Relaxed structures: Ba3SrRh2O9

Hydrostatic pressure was applied to Ba3SrRh2O9. The atoms and the lattice relaxed at each pressure.

Ba3SrRh2O9 (P-3m1), spin-polarized, unstable to distortion according to a learned potential, relaxed in PBEsol (VASP):
{"group": "P-3m1", "cell": {"a": 5.705, "c": 8.092}, "sites": [["Ba", "1b", 0, 0, 0.5], ["Ba", "2d", "1/3", "2/3", 0.2624], ["O", "3e", 0, 0.5, 0], ["O", "6i", 0.1747, 0.3493, 0.7254], ["Rh", "2d", "1/3", "2/3", 0.8544], ["Sr", "1a", 0, 0, 0]]}

Ba3SrRh2O9 (P-3m1), at 1.5 GPa, spin-polarized, relaxed in r2SCAN (VASP):
{"group": "P-3m1", "cell": {"a": 5.737, "c": 8.058}, "sites": [["Ba", "1b", 0, 0, 0.5], ["Ba", "2d", "1/3", "2/3", 0.2688], ["O", "3e", 0, 0.5, 0], ["O", "6i", 0.1756, 0.3512, 0.7244], ["Rh", "2d", "1/3", "2/3", 0.8545], ["Sr", "1a", 0, 0, 0]]}

Ba3SrRh2O9 (P-3m1), at 1.5 GPa, spin-polarized, relaxed in PBEsol (VASP):
{"group": "P-3m1", "cell": {"a": 5.685, "c": 8.025}, "sites": [["Ba", "1b", 0, 0, 0.5], ["Ba", "2d", "1/3", "2/3", 0.2662], ["O", "3e", 0, 0.5, 0], ["O", "6i", 0.1746, 0.3492, 0.7242], ["Rh", "2d", "1/3", "2/3", 0.8544], ["Sr", "1a", 0, 0, 0]]}

Ba3SrRh2O9 (P-3m1), at 3 GPa, spin-polarized, relaxed in r2SCAN (VASP):
{"group": "P-3m1", "cell": {"a": 5.719, "c": 7.989}, "sites": [["Ba", "1b", 0, 0, 0.5], ["Ba", "2d", "1/3", "2/3", 0.2729], ["O", "3e", 0, 0.5, 0], ["O", "6i", 0.1756, 0.3512, 0.7231], ["Rh", "2d", "1/3", "2/3", 0.8546], ["Sr", "1a", 0, 0, 0]]}

Ba3SrRh2O9 (P-3m1), at 3 GPa, spin-polarized, relaxed in PBEsol (VASP):
{"group": "P-3m1", "cell": {"a": 5.666, "c": 7.96}, "sites": [["Ba", "1b", 0, 0, 0.5], ["Ba", "2d", "1/3", "2/3", 0.2699], ["O", "3e", 0, 0.5, 0], ["O", "6i", 0.1746, 0.3493, 0.7229], ["Rh", "2d", "1/3", "2/3", 0.8545], ["Sr", "1a", 0, 0, 0]]}

Ba3SrRh2O9 (P-3m1), at 6 GPa, spin-polarized, relaxed in r2SCAN (VASP):
{"group": "P-3m1", "cell": {"a": 5.687, "c": 7.862}, "sites": [["Ba", "1b", 0, 0, 0.5], ["Ba", "2d", "1/3", "2/3", 0.2807], ["O", "3e", 0, 0.5, 0], ["O", "6i", 0.1758, 0.3516, 0.7207], ["Rh", "2d", "1/3", "2/3", 0.8549], ["Sr", "1a", 0, 0, 0]]}

Ba3SrRh2O9 (P-3m1), at 6 GPa, spin-polarized, relaxed in PBEsol (VASP):
{"group": "P-3m1", "cell": {"a": 5.635, "c": 7.837}, "sites": [["Ba", "1b", 0, 0, 0.5], ["Ba", "2d", "1/3", "2/3", 0.2773], ["O", "3e", 0, 0.5, 0], ["O", "6i", 0.1748, 0.3496, 0.7206], ["Rh", "2d", "1/3", "2/3", 0.8547], ["Sr", "1a", 0, 0, 0]]}
